Relaxed structures: P42/mnm CoGa3(001) on P63mc CdS(10-10)

3 cells of CoGa3(001) on 4 of CdS(10-10), with [110] along [1-210]; the film is strained by +3.5% and −4.8% in the plane and +1.5% along its normal. The learned potential PET-MAD placed the film on the substrate, for up to three pairs of terminations. DFT then relaxed up to 6 Å on each side of the interface, with the rest of the substrate held and the rest of the film rigid, and the same atoms of each slab alone.

The interface (48 Cd, 24 Co, 72 Ga and 48 S atoms), relaxed in r2SCAN+rVV10:
192
Lattice="-8.2985 0 0 -4.1492 -13.5215 0 0 0 46.08" pbc="T T F"
S -10.373 -9.503 6.681
S -6.224 -9.503 6.681
S -6.224 -2.742 6.681
S -2.075 -2.742 6.681
Cd -10.37 -7.217 7.432
Cd -6.221 -7.217 7.432
Cd -6.221 -0.456 7.432
Cd -2.071 -0.456 7.432
Cd -8.298 -10.157 7.921
Cd -4.149 -10.157 7.921
Cd -8.298 -3.396 7.921
Cd -4.149 -3.396 7.921
S -8.297 -12.747 8.069
S -4.147 -12.747 8.069
S -8.297 -5.986 8.069
S -4.147 -5.986 8.069
S -8.298 -9.345 10.386
S -4.149 -9.345 10.386
S -8.298 -2.584 10.386
S -4.149 -2.584 10.386
Cd -8.298 -6.808 10.489
Cd -4.149 -6.808 10.489
Cd -8.298 -0.048 10.489
Cd -4.149 -0.048 10.489
S -10.373 -12.679 11.613
S -6.224 -12.679 11.613
Cd -10.373 -10.138 11.613
Cd -6.224 -10.138 11.613
S -6.224 -5.918 11.613
S -2.075 -5.918 11.613
Cd -6.224 -3.378 11.613
Cd -2.075 -3.378 11.613
Cd -10.373 -13.519 14.008
Cd -6.224 -13.519 14.008
S -10.373 -9.299 14.008
S -6.224 -9.299 14.008
Cd -6.224 -6.758 14.008
Cd -2.075 -6.758 14.008
S -6.224 -2.538 14.008
S -2.075 -2.538 14.008
S -8.298 -12.679 15.206
S -4.149 -12.679 15.206
Cd -8.299 -10.138 15.206
Cd -4.149 -10.138 15.206
S -8.298 -5.918 15.206
S -4.149 -5.918 15.206
Cd -8.299 -3.378 15.206
Cd -4.149 -3.378 15.206
Cd -8.299 -13.519 17.602
Cd -4.149 -13.519 17.602
S -8.299 -9.299 17.602
S -4.149 -9.299 17.602
Cd -8.299 -6.758 17.602
Cd -4.149 -6.758 17.602
S -8.298 -2.538 17.602
S -4.149 -2.538 17.602
S -10.373 -12.679 18.799
S -6.224 -12.679 18.799
Cd -10.373 -10.138 18.799
Cd -6.224 -10.138 18.799
S -6.224 -5.918 18.799
S -2.075 -5.918 18.799
Cd -6.224 -3.378 18.799
Cd -2.075 -3.378 18.799
Cd -10.373 -13.519 21.195
Cd -6.224 -13.519 21.195
S -10.373 -9.299 21.195
S -6.224 -9.299 21.195
Cd -6.224 -6.758 21.195
Cd -2.075 -6.758 21.195
S -6.224 -2.538 21.195
S -2.075 -2.538 21.195
Cd -8.298 -10.154 22.347
Cd -4.149 -10.169 22.299
Cd -4.149 -3.448 22.331
S -8.298 -12.682 22.417
S -4.149 -12.696 22.379
S -8.299 -5.961 22.426
Cd -8.299 -3.414 22.36
S -4.149 -5.978 22.521
S -4.17 -9.293 24.643
S -4.145 -2.433 24.619
Cd -8.29 -0.125 24.708
S -8.317 -9.418 24.756
Cd -8.302 -6.824 24.81
S -8.293 -2.638 24.764
Cd -8.291 -13.433 24.851
Cd -4.152 -6.746 25.015
Cd -10.473 -10.182 25.837
Cd -6.171 -10.184 25.837
S -10.48 -12.726 26.068
S -6.1 -12.725 26.068
Cd -6.158 -2.84 26.153
Cd -2.131 -2.837 26.151
S -6.319 -6.316 26.273
S -1.984 -6.326 26.279
Ga -6.154 -0.473 28.137
Ga -2.118 -0.473 28.138
Co -11.019 -11.632 28.191
Co -5.551 -11.63 28.191
Ga -6.195 -4.783 28.158
Ga -2.078 -4.783 28.154
Ga -10.286 -9.298 28.296
Ga -6.267 -9.29 28.296
Co -9.642 -7.042 28.38
Co -6.929 -7.042 28.377
Co -5.446 -2.626 28.558
Co -2.825 -2.628 28.56
Ga -4.137 -13.117 29.563
Ga -4.134 -10.261 29.614
Ga -8.286 -5.562 29.703
Ga -8.283 -8.432 29.799
Ga -9.557 -11.657 29.909
Ga -7.011 -11.657 29.911
Ga -4.136 -4.099 29.86
Ga -4.136 -1.172 29.872
Ga -5.423 -7.107 30.016
Ga -2.844 -7.111 30.021
Ga -6.983 -2.605 30.136
Ga -1.287 -2.605 30.135
Ga -10.374 -9.425 31.445
Ga -6.196 -9.424 31.444
Co -8.285 -10.255 31.521
Co -4.135 -8.536 31.534
Ga -6.222 -4.895 31.474
Ga -2.052 -4.892 31.472
Ga -6.232 -0.295 31.454
Ga -2.038 -0.292 31.456
Co -8.285 -12.963 31.575
Co -4.137 -5.793 31.621
Co -8.285 -3.976 31.644
Co -8.286 -1.205 31.607
Ga -9.62 -11.603 33.045
Ga -6.952 -11.603 33.046
Ga -5.478 -7.17 33.047
Ga -8.288 -8.459 33.139
Ga -2.798 -7.17 33.051
Ga -6.953 -2.593 33.076
Ga -1.321 -2.593 33.073
Ga -4.138 -12.972 33.2
Ga -4.132 -10.283 33.177
Ga -8.282 -5.785 33.189
Ga -4.138 -3.984 33.202
Ga -4.133 -1.257 33.175
Co -11.131 -11.629 34.797
Co -5.44 -11.63 34.795
Ga -10.357 -9.378 34.799
Ga -6.205 -9.371 34.793
Co -9.589 -7.122 34.795
Co -6.981 -7.122 34.797
Ga -6.207 -4.871 34.799
Ga -2.056 -4.864 34.793
Co -5.44 -2.615 34.795
Co -2.832 -2.614 34.797
Ga -6.205 -0.357 34.793
Ga -2.058 -0.364 34.799
Ga -4.131 -12.984 36.394
Ga -4.139 -10.273 36.387
Ga -8.28 -8.476 36.394
Ga -8.288 -5.766 36.387
Ga -4.131 -3.969 36.394
Ga -4.139 -1.258 36.387
Ga -9.612 -11.635 36.52
Ga -6.965 -11.629 36.515
Ga -5.462 -7.128 36.52
Ga -2.815 -7.121 36.515
Ga -6.965 -2.614 36.515
Ga -1.313 -2.621 36.52
Co -8.286 -12.979 38.046
Co -8.283 -10.284 38.046
Co -4.137 -8.471 38.046
Co -4.134 -5.777 38.046
Co -8.286 -3.964 38.046
Co -8.283 -1.269 38.046
Ga -10.36 -9.38 38.07
Ga -6.206 -9.389 38.103
Ga -6.211 -4.873 38.07
Ga -2.057 -4.882 38.103
Ga -6.206 -0.375 38.103
Ga -2.062 -0.365 38.07
Ga -4.147 -12.838 39.391
Ga -9.814 -11.627 39.439
Ga -6.762 -11.644 39.445
Ga -4.121 -10.431 39.389
Ga -8.296 -8.331 39.391
Ga -5.665 -7.12 39.439
Ga -2.613 -7.137 39.445
Ga -8.271 -5.924 39.389
Ga -4.147 -3.824 39.391
Ga -6.762 -2.63 39.445
Ga -1.515 -2.613 39.439
Ga -4.121 -1.417 39.389

The strained slab of P42/mnm CoGa3(001) alone (24 Co and 72 Ga atoms), relaxed in r2SCAN+rVV10:
96
Lattice="-8.2985 0 0 -4.1492 -13.5215 0 0 0 25.6" pbc="T T F"
Ga -10.356 -9.382 7.08
Ga -6.213 -9.382 7.087
Ga -6.207 -4.875 7.08
Ga -2.064 -4.875 7.087
Ga -6.213 -0.368 7.087
Ga -2.057 -0.367 7.08
Co -11.244 -11.636 7.488
Co -5.326 -11.632 7.488
Co -9.475 -7.125 7.488
Co -7.095 -7.129 7.488
Co -5.326 -2.618 7.488
Co -2.945 -2.622 7.488
Ga -4.137 -13.121 8.859
Ga -4.134 -10.14 8.851
Ga -8.286 -8.614 8.859
Ga -8.283 -5.633 8.851
Ga -4.137 -4.107 8.859
Ga -4.134 -1.125 8.851
Ga -9.573 -11.634 8.98
Ga -6.995 -11.636 8.981
Ga -5.424 -7.127 8.98
Ga -2.846 -7.128 8.981
Ga -6.995 -2.621 8.981
Ga -1.275 -2.62 8.98
Ga -10.36 -9.383 10.522
Ga -6.209 -9.383 10.518
Ga -6.211 -4.876 10.522
Ga -2.06 -4.876 10.518
Ga -6.209 -0.369 10.518
Ga -2.062 -0.369 10.522
Co -8.284 -12.997 10.593
Co -8.286 -10.271 10.593
Co -4.134 -8.49 10.593
Co -4.136 -5.764 10.593
Co -8.284 -3.983 10.593
Co -8.286 -1.257 10.593
Ga -9.624 -11.635 12.077
Ga -6.947 -11.634 12.079
Ga -5.475 -7.128 12.077
Ga -2.797 -7.127 12.079
Ga -6.947 -2.62 12.079
Ga -1.326 -2.621 12.077
Ga -4.135 -12.979 12.208
Ga -4.134 -10.293 12.206
Ga -8.285 -8.472 12.208
Ga -8.283 -5.786 12.206
Ga -4.135 -3.964 12.208
Ga -4.134 -1.279 12.206
Co -11.13 -11.634 13.829
Co -5.439 -11.635 13.827
Ga -10.356 -9.384 13.83
Ga -6.204 -9.377 13.825
Co -9.588 -7.128 13.827
Co -6.98 -7.127 13.829
Ga -6.206 -4.877 13.83
Ga -2.055 -4.87 13.825
Co -5.439 -2.621 13.827
Co -2.831 -2.62 13.829
Ga -6.204 -0.363 13.825
Ga -2.057 -0.37 13.83
Ga -4.13 -12.989 15.425
Ga -4.138 -10.279 15.419
Ga -8.28 -8.482 15.425
Ga -8.287 -5.771 15.419
Ga -4.13 -3.975 15.425
Ga -4.138 -1.264 15.419
Ga -6.964 -11.634 15.546
Ga -2.815 -7.127 15.546
Ga -6.964 -2.62 15.546
Ga -9.611 -11.641 15.552
Ga -5.461 -7.134 15.552
Ga -1.312 -2.626 15.552
Co -8.285 -12.984 17.078
Co -8.282 -10.29 17.078
Ga -10.359 -9.386 17.102
Ga -6.205 -9.395 17.135
Co -4.136 -8.477 17.078
Co -4.133 -5.782 17.078
Ga -6.21 -4.879 17.102
Ga -2.056 -4.888 17.135
Co -8.285 -3.97 17.078
Co -8.282 -1.275 17.078
Ga -6.205 -0.381 17.135
Ga -2.061 -0.371 17.102
Ga -4.146 -12.844 18.422
Ga -4.12 -10.437 18.421
Ga -8.295 -8.337 18.422
Ga -8.27 -5.93 18.421
Ga -4.146 -3.83 18.422
Ga -4.12 -1.422 18.421
Ga -6.761 -11.65 18.477
Ga -9.813 -11.633 18.471
Ga -5.664 -7.126 18.471
Ga -2.612 -7.143 18.477
Ga -6.761 -2.636 18.477
Ga -1.514 -2.619 18.471

The interface (48 Cd, 24 Co, 72 Ga and 48 S atoms), relaxed in r2SCAN+rVV10:
192
Lattice="-8.2985 0 0 -4.1492 -13.5215 0 0 0 48" pbc="T T F"
S -10.373 -9.503 7.296
S -6.224 -9.503 7.296
S -6.224 -2.742 7.296
S -2.075 -2.742 7.296
Cd -10.37 -7.217 8.048
Cd -6.221 -7.217 8.048
Cd -6.221 -0.456 8.048
Cd -2.071 -0.456 8.048
Cd -8.298 -10.157 8.537
Cd -4.149 -10.157 8.537
Cd -8.298 -3.396 8.537
Cd -4.149 -3.396 8.537
S -8.297 -12.747 8.685
S -4.147 -12.747 8.685
S -8.297 -5.986 8.685
S -4.147 -5.986 8.685
S -8.298 -9.345 11.002
S -4.149 -9.345 11.002
S -8.298 -2.584 11.002
S -4.149 -2.584 11.002
Cd -8.298 -6.808 11.104
Cd -4.149 -6.808 11.104
Cd -8.298 -0.048 11.104
Cd -4.149 -0.048 11.104
S -10.373 -12.679 12.229
S -6.224 -12.679 12.229
Cd -10.373 -10.138 12.229
Cd -6.224 -10.138 12.229
S -6.224 -5.918 12.229
S -2.075 -5.918 12.229
Cd -6.224 -3.378 12.229
Cd -2.075 -3.378 12.229
Cd -10.373 -13.519 14.624
Cd -6.224 -13.519 14.624
S -10.373 -9.299 14.624
S -6.224 -9.299 14.624
Cd -6.224 -6.758 14.624
Cd -2.075 -6.758 14.624
S -6.224 -2.538 14.624
S -2.075 -2.538 14.624
S -8.298 -12.679 15.822
S -4.149 -12.679 15.822
Cd -8.299 -10.138 15.822
Cd -4.149 -10.138 15.822
S -8.298 -5.918 15.822
S -4.149 -5.918 15.822
Cd -8.299 -3.378 15.822
Cd -4.149 -3.378 15.822
Cd -8.299 -13.519 18.217
Cd -4.149 -13.519 18.217
S -8.299 -9.299 18.217
S -4.149 -9.299 18.217
Cd -8.299 -6.758 18.217
Cd -4.149 -6.758 18.217
S -8.298 -2.538 18.217
S -4.149 -2.538 18.217
S -10.373 -12.679 19.415
S -6.224 -12.679 19.415
Cd -10.373 -10.138 19.415
Cd -6.224 -10.138 19.415
S -6.224 -5.918 19.415
S -2.075 -5.918 19.415
Cd -6.224 -3.378 19.415
Cd -2.075 -3.378 19.415
Cd -10.373 -13.519 21.811
Cd -6.224 -13.519 21.811
S -10.373 -9.299 21.811
S -6.224 -9.299 21.811
Cd -6.224 -6.758 21.811
Cd -2.075 -6.758 21.811
S -6.224 -2.538 21.811
S -2.075 -2.538 21.811
S -4.161 -12.651 22.917
S -8.262 -12.707 22.996
Cd -8.284 -10.159 23.024
Cd -4.163 -10.112 23.027
S -8.303 -5.866 22.988
S -4.139 -5.891 22.986
Cd -4.142 -3.333 23.019
Cd -8.303 -3.3 23.082
Cd -4.125 -6.898 25.276
Cd -8.288 -6.812 25.31
Cd -0.122 -0.013 25.267
S -4.306 -9.379 25.438
S -8.13 -9.325 25.409
S -4.181 -2.571 25.432
Cd -3.837 -0.051 25.395
S -8.663 -2.516 25.472
S -10.29 -12.47 25.86
S -6.189 -5.723 26.386
Cd -10.349 -9.859 26.531
S -6.108 -12.345 26.645
Cd -6.492 -2.971 26.592
S -2.069 -6.482 26.773
Cd -2.841 -4.071 27.091
Cd -6.252 -9.693 27.27
Ga -10.208 -12.736 28.044
Ga -6.131 -7.056 28.211
Ga -5.293 -13.312 28.603
Ga -1.685 -2.246 28.594
Ga -10.374 -8.319 28.737
Ga -5.45 -3.07 29.018
Ga -3.955 -10.537 29.296
Ga -8.299 -10.532 29.35
Ga -8.368 -6.024 29.381
Ga -3.89 -5.979 29.35
Ga -7.628 -1.794 29.362
Ga -3.732 -1.045 29.405
Co -7.512 -8.293 29.63
Co -4.7 -8.264 29.631
Co -3.343 -3.677 29.686
Co -11.67 -12.777 29.792
Co -9.002 -12.646 29.931
Co -8.961 -3.834 29.905
Ga -6.105 -9.683 31.079
Ga -6.114 -6.89 31.197
Ga -2.017 -5.199 31.197
Ga -6.1 -0.713 31.195
Ga -10.348 -11.342 31.286
Ga -8.942 -8.219 31.43
Ga -7.309 -3.741 31.403
Ga -1.978 -2.44 31.371
Ga -7.404 -12.707 31.483
Ga -4.78 -12.746 31.536
Ga -3.303 -8.219 31.451
Ga -4.696 -3.719 31.559
Ga -8.194 -10.459 32.838
Ga -8.187 -5.979 32.832
Ga -8.193 -1.499 32.825
Ga -4.059 -10.446 32.895
Ga -4.048 -6.013 32.871
Ga -4.042 -1.466 32.874
Co -6.122 -11.326 32.967
Co -10.273 -9.593 32.963
Co -10.264 -6.863 32.985
Co -6.107 -5.123 32.954
Co -1.967 -0.582 33.003
Co -6.116 -2.345 33.051
Ga -7.42 -12.737 34.482
Ga -4.811 -12.736 34.479
Ga -8.96 -8.229 34.479
Ga -3.271 -8.23 34.482
Ga -7.42 -3.723 34.482
Ga -4.811 -3.722 34.479
Ga -10.261 -11.4 34.571
Ga -6.117 -9.566 34.571
Ga -6.111 -6.893 34.571
Ga -1.968 -5.059 34.571
Ga -1.962 -2.386 34.571
Ga -6.117 -0.552 34.571
Co -11.558 -12.741 36.164
Co -8.968 -12.739 36.155
Ga -8.21 -10.476 36.236
Co -7.409 -8.234 36.164
Co -4.819 -8.232 36.155
Ga -4.061 -5.968 36.236
Co -8.968 -3.724 36.155
Co -3.259 -3.727 36.164
Ga -8.21 -1.461 36.236
Ga -4.009 -10.482 36.255
Ga -8.158 -5.975 36.255
Ga -4.009 -1.468 36.255
Ga -6.107 -9.637 37.737
Ga -1.957 -5.13 37.737
Ga -6.107 -0.622 37.737
Ga -10.224 -11.44 37.825
Ga -6.074 -6.933 37.825
Ga -1.925 -2.426 37.825
Ga -7.471 -12.703 37.898
Ga -3.322 -8.196 37.898
Ga -7.471 -3.689 37.898
Ga -4.747 -12.727 37.95
Ga -8.896 -8.22 37.95
Ga -4.747 -3.713 37.95
Co -10.285 -9.57 39.236
Co -6.136 -5.063 39.236
Co -1.986 -0.555 39.236
Co -6.105 -11.321 39.411
Co -10.254 -6.814 39.411
Co -6.105 -2.307 39.411
Ga -3.765 -10.958 39.736
Ga -7.915 -6.451 39.736
Ga -3.765 -1.944 39.736
Ga -8.234 -10.397 39.76
Ga -4.085 -5.89 39.76
Ga -8.234 -1.383 39.76
Ga -5.646 -9.222 40.436
Ga -1.497 -4.714 40.436
Ga -5.646 -0.207 40.436
Ga -7.424 -12.816 40.722
Ga -3.274 -8.309 40.722
Ga -7.423 -3.801 40.722

The strained slab of P42/mnm CoGa3(001) alone (24 Co and 72 Ga atoms), relaxed in r2SCAN+rVV10:
96
Lattice="-8.2985 0 0 -4.1492 -13.5215 0 0 0 25.6" pbc="T T F"
Ga -5.885 -8.243 6.636
Ga -1.726 -2.653 6.562
Ga -5.885 -0.336 6.562
Ga -5.217 -2.885 7.116
Ga -1.054 -0.098 7.103
Ga -9.92 -8.251 7.373
Ga -3.751 -10.576 7.47
Ga -3.757 -5.914 7.465
Co -3.874 -8.245 7.62
Ga -8.12 -10.53 7.715
Ga -8.12 -5.977 7.717
Ga -7.585 -2.01 7.667
Ga -3.443 -0.974 7.653
Co -11.598 -12.815 8.029
Co -7.666 -8.252 8.012
Co -3.299 -3.679 8.024
Co -8.936 -12.615 8.181
Co -8.936 -3.891 8.184
Ga -10.303 -11.339 9.545
Ga -6.073 -9.545 9.5
Ga -6.051 -6.95 9.473
Ga -2.002 -5.165 9.546
Ga -1.908 -2.321 9.534
Ga -6.047 -0.667 9.534
Ga -4.719 -12.756 9.812
Ga -7.388 -12.745 9.792
Ga -3.294 -8.259 9.8
Ga -7.378 -3.775 9.786
Ga -4.717 -3.748 9.811
Ga -8.915 -8.254 9.907
Ga -8.194 -10.554 11.187
Ga -4.036 -10.476 11.168
Ga -8.18 -5.971 11.2
Ga -4.036 -6.038 11.153
Ga -8.153 -1.49 11.153
Ga -4 -1.509 11.17
Co -6.091 -11.368 11.28
Co -10.252 -9.637 11.33
Co -10.25 -6.865 11.347
Co -6.086 -5.139 11.268
Co -6.086 -2.378 11.332
Co -1.933 -0.606 11.318
Ga -7.393 -12.762 12.803
Ga -4.784 -12.762 12.801
Ga -8.933 -8.254 12.801
Ga -3.243 -8.255 12.803
Ga -7.393 -3.748 12.803
Ga -4.784 -3.747 12.801
Ga -10.233 -11.425 12.892
Ga -6.09 -9.591 12.892
Ga -6.084 -6.918 12.892
Ga -1.94 -5.084 12.892
Ga -1.935 -2.411 12.892
Ga -6.09 -0.577 12.892
Co -11.531 -12.767 14.485
Co -8.941 -12.764 14.477
Co -7.381 -8.259 14.485
Co -4.792 -8.257 14.477
Co -3.232 -3.752 14.485
Co -8.941 -3.75 14.477
Ga -8.183 -10.501 14.558
Ga -3.981 -10.508 14.577
Ga -8.131 -6 14.577
Ga -4.034 -5.994 14.558
Ga -8.183 -1.486 14.558
Ga -3.981 -1.493 14.577
Ga -10.196 -11.465 16.146
Ga -6.079 -9.662 16.058
Ga -6.047 -6.958 16.146
Ga -1.93 -5.155 16.058
Ga -1.898 -2.451 16.146
Ga -6.079 -0.648 16.058
Ga -7.444 -12.728 16.219
Ga -3.295 -8.221 16.219
Ga -7.444 -3.714 16.219
Ga -4.72 -12.752 16.271
Ga -8.869 -8.245 16.271
Ga -4.72 -3.738 16.271
Co -10.258 -9.595 17.558
Co -6.108 -5.088 17.558
Co -1.959 -0.581 17.558
Co -6.077 -11.346 17.732
Co -10.226 -6.839 17.732
Co -6.077 -2.332 17.732
Ga -3.738 -10.983 18.057
Ga -8.207 -10.422 18.081
Ga -7.887 -6.476 18.057
Ga -4.058 -5.915 18.081
Ga -3.738 -1.969 18.057
Ga -8.207 -1.408 18.081
Ga -5.619 -9.247 18.757
Ga -1.47 -4.74 18.757
Ga -5.619 -0.232 18.757
Ga -7.396 -12.841 19.044
Ga -3.247 -8.334 19.044
Ga -7.396 -3.827 19.044

The interface (48 Cd, 24 Co, 72 Ga and 48 S atoms), relaxed in r2SCAN+rVV10:
192
Lattice="-8.2985 0 0 -4.1492 -13.5215 0 0 0 48" pbc="T T F"
S -10.373 -9.503 7.457
S -6.224 -9.503 7.457
S -6.224 -2.742 7.457
S -2.075 -2.742 7.457
Cd -10.37 -7.217 8.209
Cd -6.221 -7.217 8.209
Cd -6.221 -0.456 8.209
Cd -2.071 -0.456 8.209
Cd -8.298 -10.157 8.697
Cd -4.149 -10.157 8.697
Cd -8.298 -3.396 8.697
Cd -4.149 -3.396 8.697
S -8.297 -12.747 8.846
S -4.147 -12.747 8.846
S -8.297 -5.986 8.846
S -4.147 -5.986 8.846
S -8.298 -9.345 11.162
S -4.149 -9.345 11.162
S -8.298 -2.584 11.162
S -4.149 -2.584 11.162
Cd -8.298 -6.808 11.265
Cd -4.149 -6.808 11.265
Cd -8.298 -0.048 11.265
Cd -4.149 -0.048 11.265
S -10.373 -12.679 12.389
S -6.224 -12.679 12.389
Cd -10.373 -10.138 12.389
Cd -6.224 -10.138 12.389
S -6.224 -5.918 12.389
S -2.075 -5.918 12.389
Cd -6.224 -3.378 12.389
Cd -2.075 -3.378 12.389
Cd -10.373 -13.519 14.785
Cd -6.224 -13.519 14.785
S -10.373 -9.299 14.785
S -6.224 -9.299 14.785
Cd -6.224 -6.758 14.785
Cd -2.075 -6.758 14.785
S -6.224 -2.538 14.785
S -2.075 -2.538 14.785
S -8.298 -12.679 15.982
S -4.149 -12.679 15.982
Cd -8.299 -10.138 15.982
Cd -4.149 -10.138 15.982
S -8.298 -5.918 15.982
S -4.149 -5.918 15.982
Cd -8.299 -3.378 15.982
Cd -4.149 -3.378 15.982
Cd -8.299 -13.519 18.378
Cd -4.149 -13.519 18.378
S -8.299 -9.299 18.378
S -4.149 -9.299 18.378
Cd -8.299 -6.758 18.378
Cd -4.149 -6.758 18.378
S -8.298 -2.538 18.378
S -4.149 -2.538 18.378
S -10.373 -12.679 19.576
S -6.224 -12.679 19.576
Cd -10.373 -10.138 19.576
Cd -6.224 -10.138 19.576
S -6.224 -5.918 19.576
S -2.075 -5.918 19.576
Cd -6.224 -3.378 19.576
Cd -2.075 -3.378 19.576
Cd -10.373 -13.519 21.971
Cd -6.224 -13.519 21.971
S -10.373 -9.299 21.971
S -6.224 -9.299 21.971
Cd -6.224 -6.758 21.971
Cd -2.075 -6.758 21.971
S -6.224 -2.538 21.971
S -2.075 -2.538 21.971
Cd -4.158 -10.275 23.021
S -8.324 -5.899 23.145
S -4.173 -5.882 23.136
Cd -8.301 -3.357 23.123
S -8.286 -12.68 23.164
Cd -8.297 -10.137 23.171
Cd -4.144 -3.329 23.23
S -4.133 -12.774 23.277
S -3.985 -9.43 25.366
Cd -4.376 -6.956 25.423
S -8.091 -2.387 25.433
Cd -8.062 -13.474 25.548
Cd -8.557 -6.826 25.483
S -8.084 -9.305 25.554
S -3.943 -2.497 25.646
Cd -12.207 -13.389 25.815
S -6.443 -6.022 26.63
S -2.391 -5.906 26.607
Cd -6.115 -3.34 26.721
Cd -10.209 -9.896 26.79
Cd -1.764 -3.324 26.753
S -9.992 -12.514 26.898
S -6.09 -12.494 26.874
Cd -5.953 -9.837 26.939
Ga -7.238 -6.804 28.74
Ga -3.18 -5.526 28.821
Ga -10.677 -8.646 29.007
Ga -4.977 -8.469 29.045
Ga -7.857 -0.925 29.03
Ga -8.994 -3.939 29.088
Ga -9.33 -12.974 29.159
Ga -6.402 -12.965 29.165
Ga -6.403 -3.742 29.238
Ga -7.981 -9.01 29.751
Ga -3.841 -3.296 29.771
Ga -3.759 -12.142 29.953
Ga -9.923 -10.718 30.349
Ga -5.826 -10.579 30.275
Ga -9.576 -6.523 30.371
Ga -1.657 -1.816 30.372
Ga -5.5 -6.039 30.513
Co -7.84 -11.592 30.625
Co -3.519 -7.162 30.559
Co -7.675 -5.277 30.634
Ga -5.806 -1.615 30.558
Co -3.68 -0.808 30.597
Co -3.699 -9.857 30.804
Co -7.861 -2.591 30.899
Ga -9.142 -12.92 32.142
Ga -6.481 -12.943 32.121
Ga -10.572 -8.509 32.137
Ga -5 -8.436 32.095
Ga -3.562 -5.214 32.149
Ga -9.165 -4.083 32.109
Ga -7.734 -7.173 32.2
Ga -6.448 -3.961 32.204
Ga -7.844 -0.605 32.168
Ga -7.8 -9.846 32.325
Ga -3.642 -2.535 32.374
Ga -3.662 -11.475 32.512
Ga -9.881 -6.234 33.82
Ga -5.668 -6.213 33.823
Ga -1.442 -1.762 33.755
Ga -5.796 -1.718 33.83
Co -10.619 -12.962 33.904
Co -4.99 -12.969 33.897
Ga -9.83 -10.705 33.909
Ga -5.768 -10.704 33.873
Co -9.096 -8.451 33.915
Co -6.471 -8.434 33.881
Co -4.941 -3.954 33.932
Co -2.325 -3.977 33.896
Ga -3.645 -11.634 35.522
Ga -7.794 -9.796 35.522
Ga -7.794 -7.127 35.522
Ga -3.644 -5.289 35.522
Ga -3.645 -2.62 35.522
Ga -7.794 -0.782 35.522
Ga -9.097 -12.967 35.606
Ga -6.486 -12.964 35.612
Ga -10.635 -8.457 35.612
Ga -4.947 -8.46 35.606
Ga -9.097 -3.953 35.606
Ga -6.486 -3.95 35.612
Co -7.794 -11.601 37.118
Co -3.645 -9.824 37.118
Co -3.644 -7.094 37.118
Co -7.794 -5.317 37.118
Co -7.794 -2.587 37.118
Co -3.645 -0.81 37.118
Ga -9.872 -10.721 37.176
Ga -5.718 -10.716 37.177
Ga -9.867 -6.208 37.177
Ga -5.723 -6.214 37.176
Ga -5.718 -1.701 37.177
Ga -1.573 -1.707 37.176
Ga -9.098 -12.965 38.688
Ga -6.487 -12.972 38.68
Ga -10.636 -8.465 38.68
Ga -4.949 -8.458 38.688
Ga -9.098 -3.95 38.688
Ga -6.487 -3.958 38.68
Ga -7.794 -9.912 38.838
Ga -3.645 -5.404 38.838
Ga -7.794 -0.897 38.838
Ga -3.647 -11.495 38.855
Ga -7.796 -6.988 38.855
Ga -3.647 -2.481 38.855
Co -10.722 -12.963 40.239
Co -4.869 -12.964 40.237
Co -9.018 -8.456 40.237
Co -6.573 -8.456 40.239
Co -4.869 -3.949 40.237
Co -2.423 -3.949 40.239
Ga -9.863 -10.715 40.608
Ga -5.729 -10.711 40.609
Ga -9.878 -6.204 40.609
Ga -5.714 -6.208 40.608
Ga -5.729 -1.697 40.609
Ga -1.565 -1.7 40.608
